Relaxed structures from a DFT study of the reaction SiH2Cl* → SiH2* + Cl* (decomposition of an adsorbed fragment; the group's Cl moves to a surface Ge atom that is three or more bonds from its site, and its Si atom bonds to a surface Ge atom that is two bonds from its site) at the two atoms of one dimer (Ge-SiH2Cl and Ge-Cl) on otherwise clean Si(001)-2×1, with its top layer of Ge

They can include metastable forms and reference structures, such as a clean host or a free molecule. Learned potentials proposed many of the starting structures, and made any amorphous part.

A slab (Cl2Ge16H36Si97), relaxed in r2SCAN+rVV10 with the first 64 atoms held:
151
Lattice="15.3748 0 0 0 15.3748 0 0 0 25" pbc="T T F"
H 1.922 0.789 6
H 5.766 0.789 6
H 9.609 0.789 6
H 13.453 0.789 6
H 1.922 3.055 6
H 5.766 3.055 6
H 9.609 3.055 6
H 13.453 3.055 6
H 1.922 4.633 6
H 5.766 4.633 6
H 9.609 4.633 6
H 13.453 4.633 6
H 1.922 6.899 6
H 5.766 6.899 6
H 9.609 6.899 6
H 13.453 6.899 6
H 1.922 8.476 6
H 5.766 8.476 6
H 9.609 8.476 6
H 13.453 8.476 6
H 1.922 10.742 6
H 5.766 10.742 6
H 9.609 10.742 6
H 13.453 10.742 6
H 1.922 12.32 6
H 5.766 12.32 6
H 9.609 12.32 6
H 13.453 12.32 6
H 1.922 14.586 6
H 5.766 14.586 6
H 9.609 14.586 6
H 13.453 14.586 6
Si 1.922 1.922 6.968
Si 5.766 1.922 6.968
Si 9.609 1.922 6.968
Si 13.453 1.922 6.968
Si 1.922 5.766 6.968
Si 5.766 5.766 6.968
Si 9.609 5.766 6.968
Si 13.453 5.766 6.968
Si 1.922 9.609 6.968
Si 5.766 9.609 6.968
Si 9.609 9.609 6.968
Si 13.453 9.609 6.968
Si 1.922 13.453 6.968
Si 5.766 13.453 6.968
Si 9.609 13.453 6.968
Si 13.453 13.453 6.968
Si 0 1.922 8.327
Si 3.844 1.922 8.327
Si 7.687 1.922 8.327
Si 11.531 1.922 8.327
Si 0 5.766 8.327
Si 3.844 5.766 8.327
Si 7.687 5.766 8.327
Si 11.531 5.766 8.327
Si 0 9.609 8.327
Si 3.844 9.609 8.327
Si 7.687 9.609 8.327
Si 11.531 9.609 8.327
Si 0 13.453 8.327
Si 3.844 13.453 8.327
Si 7.687 13.453 8.327
Si 11.531 13.453 8.327
Si 7.639 -0.001 9.696
Si 15.322 0 9.688
Si 3.89 3.845 9.692
Si 7.668 3.843 9.689
Si 11.553 3.849 9.701
Si 15.346 3.842 9.685
Si 3.866 7.681 9.676
Si 7.645 7.683 9.679
Si 11.57 7.672 9.666
Si 15.342 7.684 9.682
Si 3.887 11.54 9.677
Si 7.666 11.537 9.672
Si 11.591 11.545 9.664
Si 15.368 11.536 9.68
Si 3.864 15.371 9.7
Si 11.529 15.37 9.7
Si 9.616 7.65 10.924
Si 9.64 11.569 10.916
Si 1.896 -0.001 10.974
Si 1.928 3.84 10.961
Si 9.601 3.859 11.006
Si 1.917 7.688 10.962
Si 1.944 11.532 10.967
Si 9.573 15.357 11.007
Si 13.424 0.005 11.126
Si 5.791 3.846 11.133
Si 13.457 3.841 11.126
Si 5.746 7.676 11.109
Si 13.449 7.673 11.109
Si 13.479 11.545 11.1
Si 5.777 11.552 11.102
Si 5.754 15.364 11.149
Si 9.706 9.612 12.132
Si 1.921 1.925 12.309
Si 9.598 1.921 12.328
Si 1.94 5.76 12.282
Si 1.984 9.611 12.29
Si 1.922 13.45 12.313
Si 9.545 13.423 12.344
Si 9.586 5.79 12.352
Si 5.766 1.923 12.533
Si 13.442 1.923 12.534
Si 5.749 5.769 12.539
Si 13.41 5.76 12.528
Si 5.751 9.619 12.454
Si 13.484 9.615 12.469
Si 13.457 13.452 12.518
Si 5.787 13.438 12.561
Si 7.856 9.625 13.478
Si 0.066 5.798 13.747
Si 0.102 9.584 13.735
Si 11.469 9.633 13.676
Si 0.07 1.79 13.806
Si 7.756 1.8 13.826
Si 3.767 2.049 13.805
Si 11.447 2.061 13.826
Si 3.739 5.643 13.785
Si 11.409 5.664 13.825
Si 3.79 9.721 13.798
Si 3.772 13.318 13.805
Si 11.439 13.409 13.769
Si 0.073 13.589 13.812
Si 7.719 5.874 13.879
Si 7.764 13.473 13.911
Ge 10.533 0.038 14.65
Ge 0.995 3.802 14.636
Ge 1.009 11.58 14.639
Ge 2.911 15.369 14.611
Ge 8.658 3.831 14.681
Ge 3.225 7.679 14.921
Ge 10.844 7.711 14.926
Ge 0.732 7.691 15.039
Ge 8.329 11.372 15.04
Ge 10.818 11.477 15.026
Ge 8.352 7.905 15.062
Ge 0.527 0.004 15.415
Ge 3.371 3.852 15.426
Ge 11.043 3.86 15.443
Ge 3.386 11.519 15.427
Ge 8.167 15.36 15.437
H 11.431 11.453 16.431
H 0.18 7.702 16.466
H 6.121 9.639 16.625
Si 7.607 9.644 16.612
Cl 11.702 7.847 16.945
Cl 3.964 7.609 16.988
H 8.123 9.634 18.007

A slab (Cl2Ge16H34Si97), relaxed in r2SCAN+rVV10 with the first 64 atoms held:
149
Lattice="15.3748 0 0 0 15.3748 0 0 0 25" pbc="T T F"
H 1.922 0.789 6
H 5.766 0.789 6
H 9.609 0.789 6
H 13.453 0.789 6
H 1.922 3.055 6
H 5.766 3.055 6
H 9.609 3.055 6
H 13.453 3.055 6
H 1.922 4.633 6
H 5.766 4.633 6
H 9.609 4.633 6
H 13.453 4.633 6
H 1.922 6.899 6
H 5.766 6.899 6
H 9.609 6.899 6
H 13.453 6.899 6
H 1.922 8.476 6
H 5.766 8.476 6
H 9.609 8.476 6
H 13.453 8.476 6
H 1.922 10.742 6
H 5.766 10.742 6
H 9.609 10.742 6
H 13.453 10.742 6
H 1.922 12.32 6
H 5.766 12.32 6
H 9.609 12.32 6
H 13.453 12.32 6
H 1.922 14.586 6
H 5.766 14.586 6
H 9.609 14.586 6
H 13.453 14.586 6
Si 1.922 1.922 6.968
Si 5.766 1.922 6.968
Si 9.609 1.922 6.968
Si 13.453 1.922 6.968
Si 1.922 5.766 6.968
Si 5.766 5.766 6.968
Si 9.609 5.766 6.968
Si 13.453 5.766 6.968
Si 1.922 9.609 6.968
Si 5.766 9.609 6.968
Si 9.609 9.609 6.968
Si 13.453 9.609 6.968
Si 1.922 13.453 6.968
Si 5.766 13.453 6.968
Si 9.609 13.453 6.968
Si 13.453 13.453 6.968
Si 0 1.922 8.327
Si 3.844 1.922 8.327
Si 7.687 1.922 8.327
Si 11.531 1.922 8.327
Si 0 5.766 8.327
Si 3.844 5.766 8.327
Si 7.687 5.766 8.327
Si 11.531 5.766 8.327
Si 0 9.609 8.327
Si 3.844 9.609 8.327
Si 7.687 9.609 8.327
Si 11.531 9.609 8.327
Si 0 13.453 8.327
Si 3.844 13.453 8.327
Si 7.687 13.453 8.327
Si 11.531 13.453 8.327
Si 15.323 0.001 9.687
Si 3.888 3.846 9.692
Si 7.667 3.843 9.686
Si 11.552 3.848 9.7
Si 15.346 3.842 9.686
Si 3.861 7.681 9.676
Si 7.643 7.683 9.679
Si 11.567 7.673 9.665
Si 15.343 7.684 9.683
Si 3.887 11.539 9.677
Si 7.671 11.538 9.674
Si 11.591 11.546 9.664
Si 15.371 11.535 9.68
Si 3.865 15.372 9.697
Si 7.64 15.372 9.696
Si 11.527 15.37 9.701
Si 9.614 7.651 10.924
Si 9.644 11.574 10.924
Si 1.898 0 10.971
Si 1.927 3.842 10.965
Si 9.599 3.86 11.002
Si 1.915 7.687 10.97
Si 1.945 11.528 10.972
Si 9.572 15.355 11.011
Si 13.425 0.006 11.123
Si 5.791 3.844 11.13
Si 13.455 3.839 11.124
Si 5.743 7.675 11.107
Si 13.447 7.671 11.106
Si 13.481 11.547 11.098
Si 5.78 11.554 11.1
Si 5.753 15.365 11.146
Si 9.705 9.616 12.135
Si 1.919 1.923 12.308
Si 9.597 1.924 12.323
Si 1.941 5.763 12.297
Si 9.583 5.79 12.35
Si 1.99 9.605 12.306
Si 1.925 13.451 12.309
Si 5.752 9.619 12.447
Si 9.545 13.421 12.363
Si 5.765 1.924 12.53
Si 13.44 1.922 12.533
Si 5.751 5.766 12.535
Si 13.401 5.759 12.523
Si 13.482 9.615 12.46
Si 13.465 13.454 12.513
Si 5.786 13.441 12.559
Si 7.85 9.621 13.475
Si 0.088 9.581 13.741
Si 11.477 9.631 13.675
Si 0.069 1.787 13.802
Si 7.754 1.799 13.823
Si 3.766 2.052 13.803
Si 11.443 2.059 13.818
Si 3.748 5.63 13.787
Si 11.403 5.66 13.824
Si 0.048 5.794 13.752
Si 3.804 9.729 13.803
Si 3.773 13.318 13.803
Si 11.46 13.409 13.779
Si 0.077 13.591 13.808
Si 7.718 5.874 13.876
Si 7.754 13.48 13.917
Ge 10.54 0.033 14.647
Ge 0.984 3.802 14.635
Ge 1.001 11.577 14.634
Ge 2.913 15.371 14.607
Ge 8.657 3.829 14.678
Ge 3.27 7.676 14.918
Ge 10.845 7.709 14.925
Ge 0.755 7.688 15.025
Ge 8.299 11.374 15.039
Ge 10.802 11.477 15.015
Ge 8.353 7.903 15.06
Ge 0.53 0.004 15.413
Ge 3.363 3.847 15.429
Ge 11.041 3.855 15.441
Ge 3.381 11.524 15.428
Ge 8.171 15.366 15.439
H 6.092 9.627 16.565
Si 7.578 9.638 16.598
Cl 11.704 7.843 16.942
Cl 4.007 7.592 16.983
H 8.052 9.633 18.008

A slab (Cl2Ge16H34Si97), relaxed in r2SCAN+rVV10 with the first 64 atoms held:
149
Lattice="15.3748 0 0 0 15.3748 0 0 0 25" pbc="T T F"
H 1.922 0.789 6
H 5.766 0.789 6
H 9.609 0.789 6
H 13.453 0.789 6
H 1.922 3.055 6
H 5.766 3.055 6
H 9.609 3.055 6
H 13.453 3.055 6
H 1.922 4.633 6
H 5.766 4.633 6
H 9.609 4.633 6
H 13.453 4.633 6
H 1.922 6.899 6
H 5.766 6.899 6
H 9.609 6.899 6
H 13.453 6.899 6
H 1.922 8.476 6
H 5.766 8.476 6
H 9.609 8.476 6
H 13.453 8.476 6
H 1.922 10.742 6
H 5.766 10.742 6
H 9.609 10.742 6
H 13.453 10.742 6
H 1.922 12.32 6
H 5.766 12.32 6
H 9.609 12.32 6
H 13.453 12.32 6
H 1.922 14.586 6
H 5.766 14.586 6
H 9.609 14.586 6
H 13.453 14.586 6
Si 1.922 1.922 6.968
Si 5.766 1.922 6.968
Si 9.609 1.922 6.968
Si 13.453 1.922 6.968
Si 1.922 5.766 6.968
Si 5.766 5.766 6.968
Si 9.609 5.766 6.968
Si 13.453 5.766 6.968
Si 1.922 9.609 6.968
Si 5.766 9.609 6.968
Si 9.609 9.609 6.968
Si 13.453 9.609 6.968
Si 1.922 13.453 6.968
Si 5.766 13.453 6.968
Si 9.609 13.453 6.968
Si 13.453 13.453 6.968
Si 0 1.922 8.327
Si 3.844 1.922 8.327
Si 7.687 1.922 8.327
Si 11.531 1.922 8.327
Si 0 5.766 8.327
Si 3.844 5.766 8.327
Si 7.687 5.766 8.327
Si 11.531 5.766 8.327
Si 0 9.609 8.327
Si 3.844 9.609 8.327
Si 7.687 9.609 8.327
Si 11.531 9.609 8.327
Si 0 13.453 8.327
Si 3.844 13.453 8.327
Si 7.687 13.453 8.327
Si 11.531 13.453 8.327
Si 3.869 0.006 9.699
Si 7.647 0.002 9.7
Si 11.528 0.009 9.697
Si 15.32 0.001 9.69
Si 3.878 3.837 9.673
Si 7.661 3.838 9.663
Si 11.595 3.833 9.663
Si 15.362 3.842 9.682
Si 3.859 7.691 9.683
Si 7.655 7.689 9.681
Si 11.572 7.699 9.66
Si 15.331 7.687 9.689
Si 3.895 11.528 9.693
Si 7.672 11.532 9.689
Si 11.559 11.525 9.703
Si 15.353 11.528 9.692
Si 9.631 3.806 10.897
Si 9.63 7.723 10.924
Si 9.582 0.021 11.013
Si 1.94 3.843 10.967
Si 1.905 7.688 10.972
Si 1.941 11.529 10.969
Si 9.607 11.518 11.002
Si 1.899 15.373 10.968
Si 5.77 3.833 11.088
Si 13.478 3.833 11.11
Si 5.752 7.706 11.104
Si 13.432 7.681 11.12
Si 5.795 11.537 11.134
Si 13.461 11.517 11.131
Si 13.416 15.371 11.124
Si 5.761 0.017 11.15
Si 9.705 5.751 12.121
Si 1.907 1.922 12.304
Si 9.556 1.968 12.337
Si 1.931 5.763 12.306
Si 1.917 9.609 12.312
Si 9.598 9.582 12.334
Si 1.923 13.451 12.307
Si 9.603 13.459 12.32
Si 13.427 1.921 12.532
Si 13.453 5.748 12.52
Si 5.745 5.757 12.461
Si 5.77 9.606 12.547
Si 13.428 9.592 12.548
Si 13.435 13.447 12.529
Si 5.781 13.46 12.546
Si 5.773 1.957 12.567
Si 7.853 5.776 13.468
Si 11.417 5.588 13.71
Si 0.057 1.785 13.799
Si 3.753 2.068 13.801
Si 11.414 2.098 13.785
Si 3.784 5.642 13.799
Si 0.076 5.884 13.792
Si 0.064 9.466 13.803
Si 7.769 9.563 13.833
Si 11.415 9.671 13.815
Si 3.767 9.751 13.807
Si 3.772 13.329 13.804
Si 11.45 13.263 13.818
Si 0.066 13.569 13.79
Si 7.792 13.57 13.798
Si 7.758 2.048 13.891
Ge 2.903 0.006 14.608
Ge 0.931 3.835 14.613
Ge 2.911 7.695 14.607
Ge 0.933 11.52 14.61
Ge 10.538 15.354 14.6
Ge 10.799 7.602 14.951
Ge 8.496 4.07 15.119
Ge 8.323 7.512 15.088
Ge 8.508 11.566 15.051
Ge 8.202 0.053 15.375
Ge 3.314 3.853 15.423
Ge 0.528 7.673 15.419
Ge 3.316 11.54 15.43
Ge 0.518 15.364 15.409
Ge 11.013 3.891 15.5
Ge 11.018 11.482 15.502
H 6.016 5.766 16.437
Si 7.502 5.765 16.576
Cl 7.388 11.554 16.947
Cl 11.659 7.517 16.961
H 7.856 5.814 18.02

A slab (Cl2Ge16H34Si97), relaxed in r2SCAN+rVV10 with the first 64 atoms held:
149
Lattice="15.3748 0 0 0 15.3748 0 0 0 25" pbc="T T F"
H 1.922 0.789 6
H 5.766 0.789 6
H 9.609 0.789 6
H 13.453 0.789 6
H 1.922 3.055 6
H 5.766 3.055 6
H 9.609 3.055 6
H 13.453 3.055 6
H 1.922 4.633 6
H 5.766 4.633 6
H 9.609 4.633 6
H 13.453 4.633 6
H 1.922 6.899 6
H 5.766 6.899 6
H 9.609 6.899 6
H 13.453 6.899 6
H 1.922 8.476 6
H 5.766 8.476 6
H 9.609 8.476 6
H 13.453 8.476 6
H 1.922 10.742 6
H 5.766 10.742 6
H 9.609 10.742 6
H 13.453 10.742 6
H 1.922 12.32 6
H 5.766 12.32 6
H 9.609 12.32 6
H 13.453 12.32 6
H 1.922 14.586 6
H 5.766 14.586 6
H 9.609 14.586 6
H 13.453 14.586 6
Si 1.922 1.922 6.968
Si 5.766 1.922 6.968
Si 9.609 1.922 6.968
Si 13.453 1.922 6.968
Si 1.922 5.766 6.968
Si 5.766 5.766 6.968
Si 9.609 5.766 6.968
Si 13.453 5.766 6.968
Si 1.922 9.609 6.968
Si 5.766 9.609 6.968
Si 9.609 9.609 6.968
Si 13.453 9.609 6.968
Si 1.922 13.453 6.968
Si 5.766 13.453 6.968
Si 9.609 13.453 6.968
Si 13.453 13.453 6.968
Si 0 1.922 8.327
Si 3.844 1.922 8.327
Si 7.687 1.922 8.327
Si 11.531 1.922 8.327
Si 0 5.766 8.327
Si 3.844 5.766 8.327
Si 7.687 5.766 8.327
Si 11.531 5.766 8.327
Si 0 9.609 8.327
Si 3.844 9.609 8.327
Si 7.687 9.609 8.327
Si 11.531 9.609 8.327
Si 0 13.453 8.327
Si 3.844 13.453 8.327
Si 7.687 13.453 8.327
Si 11.531 13.453 8.327
Si 7.643 -0.001 9.696
Si 15.324 -0.001 9.688
Si 3.883 3.845 9.692
Si 7.665 3.845 9.687
Si 11.56 3.849 9.704
Si 15.348 3.845 9.683
Si 3.858 7.683 9.681
Si 7.647 7.686 9.681
Si 11.574 7.672 9.666
Si 15.335 7.687 9.687
Si 3.877 11.537 9.678
Si 7.666 11.538 9.674
Si 11.599 11.541 9.668
Si 15.366 11.533 9.68
Si 3.868 15.369 9.693
Si 11.53 15.367 9.703
Si 9.621 7.666 10.922
Si 9.64 11.575 10.914
Si 1.924 3.85 10.964
Si 9.601 3.868 10.997
Si 1.909 7.686 10.969
Si 1.938 11.517 10.971
Si 1.904 15.37 10.962
Si 9.573 15.35 11.015
Si 13.426 0.001 11.125
Si 5.785 3.85 11.129
Si 13.466 3.856 11.128
Si 5.747 7.679 11.11
Si 13.442 7.686 11.12
Si 5.77 11.542 11.098
Si 13.487 11.533 11.111
Si 5.757 15.356 11.144
Si 9.722 9.626 12.137
Si 1.917 1.92 12.286
Si 9.618 1.928 12.313
Si 1.922 5.763 12.297
Si 9.594 5.801 12.337
Si 1.966 9.604 12.308
Si 1.913 13.447 12.296
Si 9.567 13.417 12.362
Si 5.764 1.922 12.527
Si 13.456 1.928 12.53
Si 5.744 9.621 12.487
Si 13.481 9.617 12.525
Si 13.444 13.447 12.533
Si 5.735 5.772 12.553
Si 13.443 5.773 12.555
Si 5.785 13.428 12.572
Si 7.862 9.608 13.47
Si 11.452 9.754 13.719
Si 0.085 1.8 13.792
Si 7.763 1.763 13.799
Si 3.757 2.063 13.782
Si 11.463 2.074 13.811
Si 3.722 5.683 13.787
Si 11.418 5.705 13.808
Si 0.081 5.915 13.803
Si 0.107 9.455 13.788
Si 3.77 9.674 13.808
Si 3.759 13.289 13.791
Si 11.447 13.301 13.804
Si 0.074 13.565 13.797
Si 7.727 5.868 13.853
Si 7.763 13.356 13.909
Ge 10.593 0.002 14.603
Ge 0.983 3.856 14.617
Ge 0.989 11.509 14.618
Ge 2.874 15.369 14.598
Ge 8.693 3.807 14.664
Ge 10.835 7.767 14.931
Ge 3.066 7.674 15.002
Ge 8.348 7.89 15.079
Ge 8.479 11.321 15.088
Ge 3.344 3.864 15.426
Ge 11.059 3.881 15.444
Ge 3.352 11.506 15.436
Ge 11.005 11.482 15.415
Ge 8.235 15.317 15.374
Ge 0.513 15.368 15.424
Ge 0.55 7.689 15.462
H 6.047 9.655 16.446
Si 7.526 9.637 16.577
Cl 4.077 7.573 16.962
Cl 11.67 7.822 16.954
H 7.91 9.593 18.014

A slab (Cl2Ge16H34Si97), relaxed in r2SCAN+rVV10 with the first 64 atoms held:
149
Lattice="15.3748 0 0 0 15.3748 0 0 0 25" pbc="T T F"
H 1.922 0.789 6
H 5.766 0.789 6
H 9.609 0.789 6
H 13.453 0.789 6
H 1.922 3.055 6
H 5.766 3.055 6
H 9.609 3.055 6
H 13.453 3.055 6
H 1.922 4.633 6
H 5.766 4.633 6
H 9.609 4.633 6
H 13.453 4.633 6
H 1.922 6.899 6
H 5.766 6.899 6
H 9.609 6.899 6
H 13.453 6.899 6
H 1.922 8.476 6
H 5.766 8.476 6
H 9.609 8.476 6
H 13.453 8.476 6
H 1.922 10.742 6
H 5.766 10.742 6
H 9.609 10.742 6
H 13.453 10.742 6
H 1.922 12.32 6
H 5.766 12.32 6
H 9.609 12.32 6
H 13.453 12.32 6
H 1.922 14.586 6
H 5.766 14.586 6
H 9.609 14.586 6
H 13.453 14.586 6
Si 1.922 1.922 6.968
Si 5.766 1.922 6.968
Si 9.609 1.922 6.968
Si 13.453 1.922 6.968
Si 1.922 5.766 6.968
Si 5.766 5.766 6.968
Si 9.609 5.766 6.968
Si 13.453 5.766 6.968
Si 1.922 9.609 6.968
Si 5.766 9.609 6.968
Si 9.609 9.609 6.968
Si 13.453 9.609 6.968
Si 1.922 13.453 6.968
Si 5.766 13.453 6.968
Si 9.609 13.453 6.968
Si 13.453 13.453 6.968
Si 0 1.922 8.327
Si 3.844 1.922 8.327
Si 7.687 1.922 8.327
Si 11.531 1.922 8.327
Si 0 5.766 8.327
Si 3.844 5.766 8.327
Si 7.687 5.766 8.327
Si 11.531 5.766 8.327
Si 0 9.609 8.327
Si 3.844 9.609 8.327
Si 7.687 9.609 8.327
Si 11.531 9.609 8.327
Si 0 13.453 8.327
Si 3.844 13.453 8.327
Si 7.687 13.453 8.327
Si 11.531 13.453 8.327
Si 3.881 3.848 9.686
Si 7.663 3.843 9.681
Si 11.555 3.849 9.694
Si 15.349 3.844 9.68
Si 3.862 7.682 9.681
Si 7.646 7.684 9.682
Si 11.569 7.671 9.666
Si 15.339 7.685 9.687
Si 3.883 11.536 9.674
Si 7.676 11.542 9.681
Si 11.593 11.549 9.669
Si 15.371 11.532 9.679
Si 3.864 15.37 9.698
Si 7.643 15.372 9.696
Si 11.528 15.367 9.702
Si 15.319 15.373 9.689
Si 9.618 7.664 10.927
Si 9.648 11.576 10.939
Si 1.926 3.845 10.964
Si 9.597 3.872 10.99
Si 1.913 7.689 10.972
Si 1.944 11.524 10.971
Si 9.573 15.345 11.015
Si 1.896 15.371 10.971
Si 13.461 3.846 11.112
Si 5.783 3.853 11.116
Si 5.747 7.682 11.112
Si 13.444 7.681 11.114
Si 5.775 11.539 11.092
Si 13.487 11.532 11.1
Si 5.757 15.356 11.145
Si 13.422 15.367 11.13
Si 9.732 9.619 12.147
Si 1.918 1.923 12.302
Si 9.621 1.926 12.298
Si 1.939 5.764 12.297
Si 9.585 5.792 12.345
Si 1.988 9.604 12.312
Si 1.918 13.447 12.308
Si 9.57 13.441 12.404
Si 5.733 1.93 12.504
Si 13.458 1.93 12.511
Si 5.746 5.766 12.532
Si 13.401 5.759 12.518
Si 5.767 9.623 12.466
Si 13.442 9.613 12.487
Si 5.763 13.422 12.55
Si 13.452 13.433 12.52
Si 7.878 9.627 13.477
Si 0.072 9.583 13.735
Si 11.448 9.736 13.734
Si 0.072 1.79 13.797
Si 7.739 1.903 13.756
Si 3.756 2.053 13.804
Si 11.468 2.08 13.788
Si 3.746 5.631 13.787
Si 11.404 5.677 13.82
Si 0.045 5.797 13.753
Si 3.806 9.728 13.808
Si 11.481 13.223 13.829
Si 3.761 13.304 13.807
Si 0.071 13.579 13.801
Si 7.712 5.893 13.871
Si 7.72 13.29 13.91
Ge 0.982 3.806 14.635
Ge 0.994 11.568 14.638
Ge 10.791 15.335 14.573
Ge 2.908 15.364 14.599
Ge 8.689 3.882 14.692
Ge 3.266 7.675 14.922
Ge 10.859 7.741 14.908
Ge 0.751 7.694 15.02
Ge 8.364 15.333 14.999
Ge 8.359 7.899 15.061
Ge 8.482 11.308 15.082
Ge 3.361 3.848 15.432
Ge 11.076 3.858 15.446
Ge 11.024 11.438 15.427
Ge 3.374 11.516 15.439
Ge 0.525 15.373 15.402
H 6.02 9.637 16.354
Si 7.494 9.629 16.55
Cl 11.703 7.785 16.938
Cl 3.991 7.577 16.991
H 7.802 9.579 18.006

A slab (Cl2Ge16H34Si97), relaxed in r2SCAN+rVV10 with the first 64 atoms held:
149
Lattice="15.3748 0 0 0 15.3748 0 0 0 25" pbc="T T F"
H 1.922 0.789 6
H 5.766 0.789 6
H 9.609 0.789 6
H 13.453 0.789 6
H 1.922 3.055 6
H 5.766 3.055 6
H 9.609 3.055 6
H 13.453 3.055 6
H 1.922 4.633 6
H 5.766 4.633 6
H 9.609 4.633 6
H 13.453 4.633 6
H 1.922 6.899 6
H 5.766 6.899 6
H 9.609 6.899 6
H 13.453 6.899 6
H 1.922 8.476 6
H 5.766 8.476 6
H 9.609 8.476 6
H 13.453 8.476 6
H 1.922 10.742 6
H 5.766 10.742 6
H 9.609 10.742 6
H 13.453 10.742 6
H 1.922 12.32 6
H 5.766 12.32 6
H 9.609 12.32 6
H 13.453 12.32 6
H 1.922 14.586 6
H 5.766 14.586 6
H 9.609 14.586 6
H 13.453 14.586 6
Si 1.922 1.922 6.968
Si 5.766 1.922 6.968
Si 9.609 1.922 6.968
Si 13.453 1.922 6.968
Si 1.922 5.766 6.968
Si 5.766 5.766 6.968
Si 9.609 5.766 6.968
Si 13.453 5.766 6.968
Si 1.922 9.609 6.968
Si 5.766 9.609 6.968
Si 9.609 9.609 6.968
Si 13.453 9.609 6.968
Si 1.922 13.453 6.968
Si 5.766 13.453 6.968
Si 9.609 13.453 6.968
Si 13.453 13.453 6.968
Si 0 1.922 8.327
Si 3.844 1.922 8.327
Si 7.687 1.922 8.327
Si 11.531 1.922 8.327
Si 0 5.766 8.327
Si 3.844 5.766 8.327
Si 7.687 5.766 8.327
Si 11.531 5.766 8.327
Si 0 9.609 8.327
Si 3.844 9.609 8.327
Si 7.687 9.609 8.327
Si 11.531 9.609 8.327
Si 0 13.453 8.327
Si 3.844 13.453 8.327
Si 7.687 13.453 8.327
Si 11.531 13.453 8.327
Si 3.865 0.003 9.695
Si 7.637 0.001 9.694
Si 11.528 0.005 9.697
Si 15.324 -0.001 9.684
Si 3.887 3.836 9.675
Si 7.669 3.84 9.672
Si 11.596 3.831 9.667
Si 15.369 3.842 9.682
Si 3.855 7.694 9.678
Si 7.646 7.691 9.678
Si 11.57 7.702 9.666
Si 15.335 7.691 9.682
Si 3.891 11.528 9.691
Si 7.669 11.532 9.689
Si 11.559 11.525 9.703
Si 15.349 11.531 9.69
Si 9.643 3.812 10.918
Si 9.616 7.724 10.925
Si 1.898 -0.001 10.966
Si 9.57 0.018 11.003
Si 1.948 3.842 10.969
Si 1.905 7.688 10.969
Si 1.935 11.53 10.966
Si 9.603 11.522 11.003
Si 5.752 0.008 11.146
Si 5.778 3.82 11.099
Si 13.482 3.838 11.109
Si 5.743 7.7 11.101
Si 13.443 7.702 11.113
Si 5.791 11.529 11.132
Si 13.462 11.527 11.134
Si 13.424 15.367 11.117
Si 9.712 5.765 12.145
Si 1.913 1.92 12.305
Si 9.534 1.954 12.337
Si 1.948 5.765 12.307
Si 1.907 9.61 12.306
Si 9.586 9.59 12.345
Si 1.915 13.452 12.303
Si 9.597 13.458 12.33
Si 5.754 5.761 12.442
Si 13.464 1.918 12.507
Si 13.508 5.767 12.485
Si 5.752 9.6 12.534
Si 13.429 9.609 12.54
Si 5.762 13.449 12.532
Si 13.441 13.454 12.529
Si 5.777 1.933 12.557
Si 7.85 5.753 13.481
Si 11.44 1.934 13.743
Si 11.489 5.768 13.686
Si 0.07 1.786 13.807
Si 3.761 2.053 13.796
Si 3.803 5.636 13.797
Si 0.1 5.893 13.795
Si 0.06 9.469 13.806
Si 3.753 9.739 13.797
Si 11.411 9.715 13.81
Si 3.76 13.323 13.799
Si 11.45 13.312 13.827
Si 0.069 13.576 13.797
Si 7.752 13.575 13.826
Si 7.751 1.892 13.907
Si 7.722 9.507 13.874
Ge 2.903 0.002 14.609
Ge 0.938 3.838 14.613
Ge 2.914 7.679 14.603
Ge 0.924 11.522 14.61
Ge 8.664 11.548 14.679
Ge 10.522 15.326 14.653
Ge 10.851 7.686 14.94
Ge 10.782 3.882 14.962
Ge 8.287 3.999 15.044
Ge 8.362 7.476 15.055
Ge 8.156 0.013 15.443
Ge 3.326 3.844 15.412
Ge 0.531 7.677 15.423
Ge 3.308 11.531 15.415
Ge 11.048 11.509 15.438
Ge 0.521 15.366 15.417
H 6.121 5.781 16.623
Si 7.611 5.75 16.614
Cl 11.671 3.824 16.959
Cl 11.687 7.651 16.96
H 8.109 5.752 18.015
